Relaxed structures from a DFT study of interstitial H in amorphous InGaZnO4 (cooled at 3 K/ps)

They can include metastable forms and reference structures, such as a clean host or a free molecule. Learned potentials proposed many of the starting structures, and made any amorphous part.

A periodic cell (Ga24HIn24O96Zn24, charge +1), relaxed in HSE06:
169
Lattice="12.8569 0 0 0 12.8569 0 0 0 12.8569" pbc="T T T"
O 3.871 12.696 0.059
In 8.081 2.959 0.246
Ga 9.615 7.329 0.18
Ga 2.573 1.222 0.268
O 9.968 9.094 0.266
Zn 2.476 11.178 0.38
O 1.165 12.725 0.389
Zn 10.231 0.006 0.56
O 6.732 9.271 0.677
O 6.441 4.456 0.756
O 10.959 6.294 0.905
Zn 12.823 6.833 0.913
O 3.851 7.13 0.876
Ga 4.654 4.062 0.993
O 8.017 6.829 1.005
Zn 4.335 8.998 0.982
In 5.591 0.584 1.063
O 0.118 8.753 1.092
O 4.176 2.218 1.211
Zn 0.353 3.572 1.197
Zn 7.533 10.959 1.339
O 1.127 5.346 1.356
In 11.168 10.184 1.528
O 7.196 1.726 1.714
O 1.564 2.074 1.728
O 9.328 3.954 1.73
O 9.304 11.613 1.761
O 11.315 0.794 1.993
O 2.836 10.203 2.041
Ga 6.804 8.133 2.196
O 6.032 11.796 2.213
In 0.401 0.25 2.355
Zn 10.456 2.448 2.372
In 7.756 5.2 2.432
Ga 10.861 5.304 2.494
O 3.938 4.575 2.589
O -0.001 11.038 2.728
O 11.859 3.751 2.821
O 5.072 8.81 2.787
In 1.251 9.139 2.805
In 4.194 6.734 3.01
In 3.056 2.616 3.123
Ga 1.289 5.69 3.11
O 6.317 6.541 3.117
O 8.067 8.956 3.247
In 4.456 10.954 3.218
O 2.187 7.276 3.349
Ga 7.425 2.189 3.449
O 10.856 9.406 3.428
Zn 9.554 12.623 3.409
O 9.486 6.041 3.54
O 12.368 6.249 3.492
O 3.506 12.845 3.51
O 9.189 1.73 3.794
Zn 9.715 7.98 3.819
O 7.06 3.917 3.93
O 1.667 4.17 4.113
O 0.889 0.978 4.322
O 6.398 1.225 4.606
Ga 7.668 9.986 4.671
In 11.918 10.594 4.712
Zn 12.704 3.796 4.776
O 8.416 11.679 4.804
O 11.008 12.512 4.77
O 0.492 8.864 4.869
O 5.9 10.694 4.873
Zn 6.132 5.324 4.996
O 3.765 2.618 5.076
O 4.268 6.002 5.111
In 2.477 12.656 5.24
In 12.482 7.02 5.429
O 3.225 10.452 5.378
Ga 12.356 0.664 5.476
Zn 9.691 2.478 5.472
Zn 3.088 4.441 5.455
Zn 9.403 5.863 5.557
O 11.736 2.432 5.75
O 10.502 7.489 5.708
O 0.778 11.435 5.661
Ga 5.436 2.295 5.754
In 6.681 12.381 5.89
Ga 1.631 9.75 6.091
O 7.488 6.213 6.216
O 8.086 9.042 6.176
O 0.055 5.197 6.271
O 5.25 8.298 6.282
Ga 4.77 10.023 6.263
O 9.436 4.133 6.353
Zn 9.716 12.09 6.392
O 5.855 3.901 6.57
O 11.009 10.602 6.732
Ga 3.982 6.884 6.764
O 2.515 8.066 6.853
Ga 6.874 7.79 7.007
Zn 9.922 8.953 6.966
O 5.88 1.063 7.095
O 9.587 1.219 7.055
O 2.83 0.251 7.208
O 12.344 0.275 7.34
O 3.017 5.057 7.326
In 7.754 4.494 7.517
O 5.372 11.166 7.531
O 8.054 11.885 7.512
O 0.642 9.767 7.723
In 11.299 2.206 7.854
Ga 12.361 11.27 8.004
Zn 1.301 0.868 8.145
Zn 4.569 3.947 8.062
In 1.071 4.917 8.088
O 5.263 6.528 8.099
In 7.894 0.991 8.336
In 4.489 0.334 8.539
O 0.436 2.668 8.488
Ga 1.615 8.334 8.468
O 0.574 6.895 8.675
O 10.169 8.243 8.716
O 7.32 8.439 8.686
O 7.525 2.924 8.789
In 7.007 10.655 8.922
O 3.838 2.345 8.958
O 8.614 5.655 9.005
O 0.89 12.102 9.346
Ga 8.706 7.412 9.412
O 2.749 9.37 9.426
H 10.431 11.913 9.426
Zn 11.718 7.423 9.488
O 11.177 11.308 9.536
O 6.386 12.78 9.57
O 10.583 2.95 9.673
Ga 5.157 6.329 9.911
O 5.188 4.47 9.973
Ga 2.25 11.03 9.956
O 1.507 4.502 10.147
O 8.919 0.489 10.19
O 3.743 12.059 10.173
Zn 9.826 4.72 10.267
O 11.502 5.71 10.384
Zn 6.844 3.483 10.467
O 5.694 10 10.488
O 8.396 10.339 10.586
In 0.359 2.629 10.652
In 3.407 3.438 10.662
O 3.609 6.98 10.699
Zn 4.095 8.849 10.721
O 12.036 8.824 10.779
O 11.973 1.021 10.916
Ga 10.216 1.601 10.874
Ga 7.287 0.389 11.121
O 6.324 7.03 11.128
In 10.323 9.862 11.09
Ga 0.196 5.397 11.261
O 8.965 7.583 11.267
O 2.181 1.98 11.5
O 8.318 4.37 11.531
In 12.822 12.116 11.461
In 7.195 8.918 11.563
O 1.391 10.594 11.592
Ga 4.89 11.464 11.556
O 6.671 1.999 11.757
O 1.151 6.82 12.009
Zn 0.59 8.841 11.999
O 12.646 3.852 12.219
Zn 7.178 5.804 12.296
O 3.927 10.03 12.309
O 3.597 4.578 12.406
Ga 2.98 6.34 12.358
O 6.504 12.124 12.353
O 11.217 11.377 12.521
O 9.62 1.626 12.588

A periodic cell (Ga24HIn24O96Zn24, charge +1), relaxed in r2SCAN:
169
Lattice="12.8569 0 0 0 12.8569 0 0 0 12.8569" pbc="T T T"
O 3.725 12.851 0.037
Ga 2.205 1.062 0.098
O 0.872 12.582 0.187
In 8.037 2.994 0.288
Zn 2.278 11.106 0.339
Zn 10.141 12.841 0.492
O 6.726 9.339 0.614
O 11.159 6.182 0.736
O 9.79 8.699 0.827
In 5.483 0.833 0.937
O 6.379 4.495 0.856
O 8.036 6.67 0.966
O 3.841 7.223 0.965
Zn 4.726 8.939 0.982
Ga 4.593 4.155 1.161
Zn 0.283 3.444 1.284
O 1.138 5.215 1.333
O 0.287 8.768 1.272
Zn 7.293 11.235 1.277
Zn 0.044 6.852 1.472
Ga 8.1 8.388 1.521
In 10.945 10.23 1.533
O 4.248 2.396 1.639
O 7.243 1.682 1.718
O 1.492 1.855 1.688
O 9.3 3.993 1.744
O 9.138 11.606 1.735
O 11.202 0.733 1.995
O 5.755 11.96 2.08
In 0.328 0.03 2.303
Zn 10.442 2.452 2.345
Ga 10.713 5.278 2.337
O 2.236 11.139 2.309
In 7.658 5.314 2.508
O 3.901 4.995 2.648
O 11.822 3.795 2.819
Ga 2.074 5.258 2.843
In 1.631 9.184 2.832
O 12.393 11.008 2.771
O 3.911 9.095 2.857
O 7.591 8.862 3.181
In 4.254 11.203 3.212
In 2.953 2.116 3.339
O 12.006 6.578 3.265
In 4.197 7.045 3.273
Ga 7.38 2.247 3.434
Zn 9.575 12.717 3.366
O 6.275 6.705 3.5
O 9.427 6.014 3.583
O 1.974 6.991 3.572
H 6.77 7.584 3.57
O 10.245 9.564 3.748
O 9.164 1.811 3.772
Zn 10.464 7.684 3.84
O 3.602 0.205 3.937
O 6.964 3.97 3.926
O 1.731 3.866 4.011
O 0.847 0.827 4.306
Ga 8.449 9.855 4.421
O 6.447 1.286 4.651
Zn 12.722 3.782 4.662
O 0.506 8.977 4.73
O 8.421 11.672 4.693
In 11.813 10.615 4.768
O 5.626 10.807 4.795
O 10.926 12.567 4.83
Zn 6.078 5.295 5.145
In 0.153 6.906 5.114
O 3.808 2.717 5.176
O 4.196 5.99 5.221
Zn 9.619 2.552 5.441
In 2.333 12.534 5.448
Ga 12.275 0.738 5.49
Zn 2.967 4.41 5.549
O 3.033 10.43 5.537
Zn 9.542 5.885 5.632
O 11.682 2.505 5.675
In 6.644 12.314 5.729
Ga 5.435 2.293 5.826
O 10.915 7.329 5.804
O 8.36 8.973 6.041
O 0.591 11.411 5.952
O 0.364 5.121 6.108
Ga 1.488 9.677 6.191
Ga 4.713 10.042 6.204
O 7.559 6.227 6.254
O 5.254 8.301 6.294
Zn 9.647 12.126 6.435
O 9.522 4.143 6.491
O 5.895 3.906 6.667
O 2.36 7.892 6.839
Ga 7.007 7.921 6.819
O 10.936 10.618 6.765
Ga 3.965 6.868 6.86
Zn 10.181 8.807 6.935
O 9.472 1.287 7.029
O 5.827 1.003 7.102
O 2.742 0.422 7.284
O 12.238 0.409 7.364
O 2.986 5.01 7.438
O 7.936 11.895 7.429
In 7.771 4.537 7.599
O 5.191 11.124 7.586
In 11.161 2.334 7.803
O 0.507 9.594 7.785
Ga 12.365 11.297 7.956
Zn 4.563 3.965 8.146
Zn 1.179 0.981 8.185
In 1.035 4.877 8.15
O 5.184 6.467 8.185
In 7.751 1.012 8.277
O 0.324 2.79 8.458
Ga 1.553 8.223 8.507
In 4.389 0.358 8.577
O 7.328 8.497 8.573
O 0.464 6.825 8.847
O 10.231 8.379 8.843
O 7.495 2.964 8.886
In 6.825 10.714 8.868
O 8.744 5.729 9.014
O 3.818 2.385 9.066
O 0.934 12.12 9.213
Ga 8.671 7.485 9.369
O 2.739 9.307 9.37
Zn 11.68 7.387 9.645
O 11.448 11.156 9.583
O 6.262 12.8 9.584
O 10.613 3.038 9.751
Ga 2.18 10.973 9.881
Ga 5.074 6.346 9.986
O 5.082 4.492 10.11
O 8.757 0.582 10.163
O 3.623 12.044 10.226
O 1.294 4.54 10.308
Zn 9.73 4.705 10.372
Zn 6.675 3.437 10.534
O 5.514 10.01 10.523
O 8.215 10.478 10.509
In 0.124 2.683 10.647
In 10.19 9.97 10.629
In 3.252 3.497 10.745
Ga 10.12 1.585 10.836
O 3.56 7.007 10.824
Zn 3.931 8.884 10.848
O 11.853 0.975 10.87
O 11.238 5.911 10.876
Ga 7.182 0.407 11.119
O 6.363 7.031 11.087
O 8.95 7.817 11.217
In 12.584 11.946 11.234
O 1.977 1.996 11.43
O 11.575 8.511 11.416
In 7.094 8.972 11.441
O 8.186 4.348 11.532
O 1.25 10.422 11.475
Ga 0.041 5.398 11.624
Ga 4.752 11.503 11.617
O 6.496 1.974 11.874
O 1.111 6.835 12.129
Zn 0.519 8.748 12.153
Zn 7.136 5.822 12.336
O 12.459 3.758 12.355
Ga 10.38 7.346 12.391
O 10.954 11.24 12.45
O 6.403 12.131 12.355
O 3.518 4.588 12.543
Ga 2.927 6.372 12.487
O 3.845 10.078 12.516
O 9.543 1.631 12.572

A periodic cell (Ga24HIn24O96Zn24, charge +1), relaxed in HSE06:
169
Lattice="12.8569 0 0 0 12.8569 0 0 0 12.8569" pbc="T T T"
O 3.716 0.004 0.04
Ga 2.196 1.061 0.108
O 0.862 12.59 0.211
In 8.024 3.001 0.286
Zn 2.262 11.101 0.369
Zn 10.123 0.018 0.494
O 6.736 9.339 0.597
O 11.15 6.197 0.74
O 9.793 8.711 0.849
In 5.468 0.836 0.943
O 6.378 4.503 0.852
O 8.029 6.679 0.967
O 3.844 7.218 0.972
Zn 4.716 8.941 0.983
Ga 4.596 4.155 1.155
Zn 0.285 3.458 1.281
O 1.151 5.213 1.345
O 0.397 8.725 1.277
Zn 7.261 11.237 1.263
Zn 0.049 6.839 1.472
Ga 8.094 8.391 1.518
In 10.863 10.296 1.543
O 4.245 2.4 1.639
O 7.218 1.703 1.717
O 1.489 1.855 1.696
O 9.286 4.003 1.738
O 9.105 11.639 1.736
O 11.183 0.757 1.993
O 5.724 11.961 2.07
In 0.291 0.052 2.302
Ga 10.706 5.286 2.331
O 2.247 11.079 2.333
Zn 10.426 2.473 2.365
In 7.657 5.32 2.497
O 3.905 4.994 2.642
O 12.346 11.033 2.735
O 11.814 3.807 2.82
In 1.692 9.121 2.84
Ga 2.083 5.255 2.852
O 3.952 9.076 2.876
O 7.597 8.875 3.175
In 4.245 11.202 3.219
In 2.961 2.116 3.332
O 12.008 6.578 3.265
In 4.219 7.027 3.266
Ga 7.375 2.262 3.432
Zn 9.555 12.732 3.385
O 6.289 6.715 3.49
O 9.424 6.027 3.562
O 1.999 6.978 3.587
H 6.772 7.593 3.557
O 9.153 1.823 3.782
Zn 10.471 7.691 3.83
O 10.244 9.575 3.753
O 3.563 0.201 3.92
O 6.959 3.984 3.906
O 1.74 3.86 4.015
O 0.824 0.811 4.299
Ga 8.454 9.852 4.425
O 6.47 1.297 4.665
Zn 12.725 3.775 4.672
O 0.517 8.962 4.721
In 11.828 10.618 4.742
O 8.414 11.665 4.704
O 5.602 10.848 4.813
O 10.92 12.555 4.832
In 0.129 6.904 5.108
O 3.833 2.713 5.151
Zn 6.093 5.293 5.151
O 4.216 5.999 5.223
In 2.324 12.531 5.439
Ga 12.269 0.72 5.49
Zn 9.629 2.533 5.468
Zn 3 4.404 5.539
Zn 9.521 5.892 5.61
O 3.035 10.438 5.554
O 11.692 2.489 5.701
In 6.653 12.325 5.73
Ga 5.444 2.291 5.832
O 10.909 7.328 5.792
O 0.594 11.402 5.911
O 8.367 8.967 6.037
O 0.343 5.136 6.108
Ga 1.488 9.676 6.176
Ga 4.713 10.056 6.217
O 7.547 6.234 6.269
O 5.266 8.32 6.303
Zn 9.648 12.104 6.443
O 9.481 4.155 6.452
O 5.899 3.899 6.673
Ga 3.976 6.888 6.85
Ga 7.012 7.931 6.821
O 10.955 10.611 6.754
O 2.383 7.909 6.852
Zn 10.189 8.803 6.934
O 5.827 0.992 7.099
O 9.488 1.276 7.056
O 2.75 0.415 7.269
O 12.253 0.38 7.36
O 2.974 4.984 7.423
O 7.926 11.901 7.432
In 7.78 4.534 7.597
O 5.194 11.113 7.61
In 11.19 2.276 7.824
O 0.517 9.602 7.77
Ga 12.363 11.282 7.966
Zn 4.554 3.963 8.149
In 1.037 4.872 8.134
Zn 1.194 0.961 8.188
O 5.153 6.476 8.192
In 7.752 1.01 8.281
O 0.327 2.771 8.471
Ga 1.55 8.227 8.498
In 4.389 0.352 8.572
O 7.34 8.5 8.569
O 0.471 6.822 8.83
O 10.23 8.366 8.845
O 7.487 2.959 8.867
In 6.823 10.72 8.879
O 8.741 5.726 9.013
O 3.83 2.37 9.082
O 0.926 12.113 9.222
Ga 8.668 7.48 9.375
O 2.693 9.306 9.412
Zn 11.68 7.369 9.643
O 11.453 11.143 9.595
O 6.259 12.805 9.579
O 10.606 3.017 9.733
Ga 2.165 10.98 9.912
Ga 5.081 6.342 9.989
O 5.076 4.491 10.107
O 8.742 0.589 10.17
O 3.626 12.035 10.222
O 1.305 4.523 10.278
Zn 9.74 4.7 10.363
Zn 6.68 3.44 10.521
O 5.525 10.014 10.537
O 8.223 10.45 10.494
In 10.192 9.956 10.616
In 0.137 2.668 10.651
In 3.254 3.489 10.743
Ga 10.113 1.585 10.832
Zn 3.933 8.896 10.842
O 11.849 0.975 10.876
O 11.259 5.895 10.862
O 3.598 7.017 10.851
Ga 7.16 0.426 11.115
O 6.395 7.028 11.058
O 8.961 7.818 11.223
In 12.563 11.945 11.254
O 1.98 2.005 11.445
O 11.576 8.513 11.421
In 7.097 8.966 11.433
O 8.189 4.34 11.528
O 1.228 10.444 11.499
Ga 0.066 5.39 11.585
Ga 4.74 11.505 11.626
O 6.49 1.985 11.874
O 1.129 6.815 12.104
Zn 0.525 8.739 12.169
O 12.489 3.762 12.337
Zn 7.158 5.826 12.328
O 6.386 12.15 12.35
Ga 10.387 7.371 12.406
O 3.526 4.584 12.534
Ga 2.939 6.369 12.49
O 3.84 10.085 12.52
O 10.925 11.259 12.45
O 9.527 1.651 12.558

A periodic cell (Ga24HIn24O96Zn24, charge +1), relaxed in r2SCAN:
169
Lattice="12.8569 0 0 0 12.8569 0 0 0 12.8569" pbc="T T T"
O 3.879 12.693 0.067
In 8.091 2.968 0.234
Ga 9.637 7.38 0.174
O 9.763 9.175 0.241
Ga 2.556 1.207 0.251
Zn 2.45 11.149 0.359
O 1.177 12.696 0.367
Zn 10.22 -0.001 0.545
O 6.478 4.469 0.732
O 6.667 9.259 0.691
O 10.957 6.34 0.935
Zn 12.822 6.864 0.856
O 3.837 7.153 0.85
Zn 4.503 8.955 0.874
In 5.606 0.602 1.018
Ga 4.693 4.069 0.957
O 8.03 6.841 1.05
O 0.099 8.777 1.086
O 4.163 2.238 1.234
Zn 0.299 3.6 1.193
Zn 7.543 10.952 1.323
O 1.084 5.37 1.388
In 11.111 10.157 1.494
O 7.213 1.717 1.704
O 1.52 2.095 1.695
O 9.34 3.969 1.729
O 9.286 11.62 1.769
O 11.246 0.788 2.043
O 2.81 10.329 2.11
Ga 6.864 8.071 2.192
O 6.044 11.8 2.207
In 0.348 0.237 2.291
Zn 10.422 2.46 2.376
O 3.955 4.633 2.536
In 7.749 5.169 2.451
Ga 10.855 5.328 2.517
O 12.802 11.043 2.727
O 11.844 3.756 2.833
O 5.082 8.747 2.757
In 1.227 9.194 2.8
In 4.168 6.743 2.996
In 2.954 2.817 3.068
Ga 1.221 5.78 3.133
O 6.314 6.511 3.156
In 4.553 10.781 3.19
O 8.076 8.937 3.266
O 2.169 7.336 3.356
O 10.836 9.378 3.418
Zn 9.591 12.632 3.401
Ga 7.381 2.147 3.453
O 9.468 6.027 3.579
O 12.313 6.261 3.577
O 3.836 12.844 3.653
O 9.144 1.713 3.818
Zn 9.724 7.951 3.842
H 4.677 0.441 3.896
O 7.014 3.869 3.951
O 1.642 4.248 4.128
O 0.987 0.952 4.259
O 6.211 1.158 4.496
Ga 7.714 9.975 4.695
In 11.882 10.58 4.719
Zn 12.666 3.84 4.782
O 8.444 11.682 4.808
O 11.029 12.524 4.782
O 0.468 8.884 4.894
O 5.93 10.665 4.877
O 3.721 2.626 5.028
Zn 6.117 5.346 4.979
O 4.238 5.994 5.102
In 2.505 12.655 5.259
O 3.248 10.482 5.352
Ga 12.441 0.624 5.457
Zn 9.726 2.476 5.455
Zn 3.053 4.444 5.504
In 12.479 7.05 5.527
Zn 9.423 5.866 5.597
O 0.797 11.463 5.582
Ga 5.402 2.317 5.732
O 11.782 2.397 5.71
O 10.48 7.512 5.773
In 6.708 12.372 5.902
Ga 1.637 9.784 6.073
O 7.488 6.204 6.202
O 8.085 9.052 6.23
O 0.026 5.186 6.303
O 5.257 8.291 6.264
Ga 4.779 10.02 6.275
O 9.462 4.119 6.352
Zn 9.754 12.103 6.422
O 5.824 3.918 6.548
Ga 3.977 6.885 6.753
O 2.527 8.088 6.814
O 11.025 10.607 6.773
O 9.605 1.216 7.03
Ga 6.867 7.763 7.033
Zn 9.914 8.987 7.029
O 5.926 1.096 7.058
O 2.901 0.304 7.183
O 12.408 0.273 7.337
O 3.003 5.089 7.351
In 7.748 4.477 7.5
O 5.386 11.182 7.525
O 8.079 11.876 7.514
O 0.715 9.842 7.727
In 11.34 2.174 7.836
Zn 1.383 0.94 8.148
Zn 4.564 3.969 8.056
In 1.032 4.94 8.133
O 5.286 6.529 8.084
Ga 12.357 11.281 8.1
In 7.954 0.988 8.356
In 4.537 0.355 8.541
O 0.465 2.7 8.484
Ga 1.671 8.381 8.45
O 0.564 6.981 8.629
O 7.321 8.399 8.72
O 7.494 2.921 8.791
O 10.194 8.334 8.815
O 3.832 2.358 8.928
O 8.677 5.66 8.945
In 7.03 10.647 8.929
O 1.048 12.242 9.337
Ga 8.739 7.402 9.426
O 2.847 9.419 9.363
Zn 11.73 7.411 9.523
O 10.563 2.902 9.64
O 6.404 12.786 9.561
O 11.509 11.187 9.722
Ga 5.151 6.346 9.906
Ga 2.31 11.067 9.93
O 5.201 4.483 9.956
O 8.888 0.511 10.236
O 1.541 4.524 10.171
Zn 9.847 4.676 10.205
O 11.59 5.574 10.178
O 3.801 12.089 10.192
Zn 6.828 3.474 10.474
O 5.705 9.994 10.506
O 3.557 6.99 10.63
O 8.396 10.307 10.568
In 0.365 2.644 10.661
In 3.425 3.443 10.656
Zn 4.115 8.842 10.712
Ga 10.228 1.577 10.882
O 11.987 1.061 11.008
In 10.371 9.945 10.99
Ga 7.271 0.4 11.133
O 11.799 8.454 11.144
Ga 0.195 5.411 11.25
O 6.212 7.051 11.214
O 8.85 7.384 11.306
In 12.759 12.054 11.297
O 2.195 1.992 11.496
O 8.339 4.347 11.482
O 1.384 10.546 11.521
In 7.228 8.902 11.581
Ga 4.906 11.456 11.569
O 6.607 1.997 11.787
O 1.159 6.826 11.998
Zn 0.573 8.854 11.966
O 12.614 3.889 12.226
Zn 7.277 5.84 12.239
Ga 2.991 6.357 12.319
O 3.901 10.032 12.313
O 3.612 4.596 12.395
O 6.531 12.097 12.362
O 9.636 1.641 12.611
O 11.228 11.383 12.559

A periodic cell (Ga24HIn24O96Zn24, charge +1), relaxed in HSE06:
169
Lattice="12.8569 0 0 0 12.8569 0 0 0 12.8569" pbc="T T T"
O 3.885 12.717 0.066
In 8.093 2.966 0.23
Ga 9.638 7.385 0.172
O 9.802 9.172 0.247
Ga 2.557 1.22 0.269
Zn 2.463 11.174 0.372
O 1.188 12.717 0.398
Zn 10.238 0.011 0.562
O 6.481 4.473 0.726
O 6.685 9.256 0.674
O 3.843 7.16 0.844
Ga 4.699 4.079 0.947
O 10.954 6.339 0.929
Zn 12.82 6.862 0.855
Zn 4.515 8.957 0.858
In 5.607 0.611 1.012
O 8.036 6.847 1.042
O 0.11 8.775 1.097
O 4.173 2.252 1.242
Zn 0.303 3.6 1.198
Zn 7.543 10.961 1.32
O 1.08 5.369 1.392
In 11.124 10.165 1.501
O 7.203 1.726 1.699
O 1.537 2.106 1.72
O 9.325 3.967 1.726
O 9.291 11.627 1.772
O 11.268 0.807 2.044
O 2.817 10.333 2.122
Ga 6.87 8.078 2.182
O 6.029 11.803 2.184
In 0.352 0.235 2.302
Zn 10.417 2.465 2.397
In 7.743 5.175 2.436
O 3.956 4.659 2.516
Ga 10.846 5.329 2.504
O 5.091 8.757 2.742
O 12.812 11.039 2.73
O 11.831 3.768 2.837
In 1.238 9.198 2.797
In 4.175 6.759 2.984
In 2.971 2.858 3.054
Ga 1.227 5.786 3.128
O 6.312 6.519 3.131
In 4.564 10.782 3.183
O 2.177 7.339 3.331
O 8.065 8.949 3.267
Ga 7.377 2.155 3.447
O 10.837 9.4 3.418
Zn 9.573 12.626 3.416
O 9.463 6.038 3.553
O 12.317 6.256 3.566
O 3.842 12.797 3.714
O 9.136 1.717 3.823
Zn 9.721 7.968 3.828
H 4.666 0.417 3.94
O 7.007 3.879 3.924
O 1.643 4.261 4.126
O 0.972 0.899 4.276
O 6.226 1.163 4.503
Ga 7.7 9.976 4.7
In 11.895 10.579 4.717
Zn 12.665 3.854 4.791
O 8.422 11.682 4.823
O 11.023 12.511 4.783
O 0.469 8.861 4.884
O 5.92 10.668 4.879
O 3.744 2.651 4.991
Zn 6.115 5.342 4.974
O 4.243 6.013 5.096
In 2.48 12.606 5.281
O 3.232 10.458 5.391
Ga 12.416 0.629 5.457
Zn 9.727 2.463 5.476
Zn 3.068 4.455 5.49
In 12.457 7.043 5.495
Zn 9.389 5.872 5.566
O 0.791 11.417 5.607
Ga 5.402 2.313 5.725
O 11.784 2.402 5.728
O 10.475 7.503 5.744
In 6.696 12.368 5.915
Ga 1.626 9.74 6.086
O 7.471 6.207 6.21
O 8.082 9.045 6.219
O 9.421 4.126 6.317
O 0.033 5.212 6.312
O 5.252 8.299 6.289
Ga 4.777 10.023 6.281
Zn 9.745 12.088 6.426
O 5.826 3.909 6.543
Ga 3.98 6.884 6.757
O 2.518 8.065 6.839
O 11.022 10.597 6.764
O 5.909 1.087 7.048
O 9.617 1.209 7.048
Ga 6.866 7.771 7.033
Zn 9.917 8.967 7.016
O 2.906 0.327 7.173
O 12.406 0.255 7.328
O 3.003 5.072 7.342
In 7.748 4.478 7.494
O 5.399 11.178 7.525
O 8.067 11.887 7.522
O 0.687 9.799 7.731
In 11.355 2.138 7.856
Zn 1.374 0.918 8.143
Zn 4.573 3.968 8.06
In 1.049 4.945 8.127
O 5.268 6.526 8.092
Ga 12.348 11.254 8.093
In 7.959 0.989 8.358
In 4.536 0.366 8.539
O 0.46 2.682 8.502
Ga 1.662 8.366 8.469
O 0.595 6.952 8.7
O 7.324 8.407 8.712
O 7.48 2.915 8.764
O 10.191 8.279 8.782
O 3.852 2.357 8.949
In 7.031 10.656 8.934
O 8.647 5.649 8.956
O 1.04 12.219 9.33
Ga 8.73 7.395 9.423
O 2.817 9.421 9.382
Zn 11.727 7.401 9.535
O 10.546 2.884 9.624
O 6.401 12.796 9.553
O 11.493 11.189 9.714
Ga 5.15 6.341 9.91
O 5.197 4.484 9.963
Ga 2.307 11.072 9.95
O 8.879 0.52 10.235
O 1.545 4.507 10.156
Zn 9.847 4.669 10.198
O 11.579 5.578 10.217
O 3.805 12.086 10.18
Zn 6.84 3.478 10.458
O 5.714 10.002 10.506
O 3.578 7.003 10.647
O 8.404 10.287 10.56
In 0.386 2.628 10.67
In 3.427 3.446 10.657
Zn 4.115 8.86 10.703
Ga 10.229 1.573 10.88
O 11.991 1.058 10.994
In 10.37 9.956 11.007
Ga 7.261 0.418 11.123
O 11.815 8.499 11.115
Ga 0.21 5.399 11.238
O 6.237 7.049 11.192
O 8.861 7.406 11.303
In 12.739 12.046 11.275
O 2.209 2.005 11.511
O 8.338 4.342 11.486
O 1.377 10.575 11.54
In 7.226 8.898 11.565
Ga 4.908 11.466 11.562
O 6.617 2.011 11.78
O 1.16 6.814 11.999
Zn 0.569 8.867 11.982
O 12.646 3.876 12.216
Zn 7.285 5.841 12.238
Ga 2.994 6.361 12.32
O 3.908 10.052 12.309
O 6.522 12.119 12.348
O 3.62 4.603 12.386
O 9.632 1.639 12.602
O 11.236 11.388 12.563
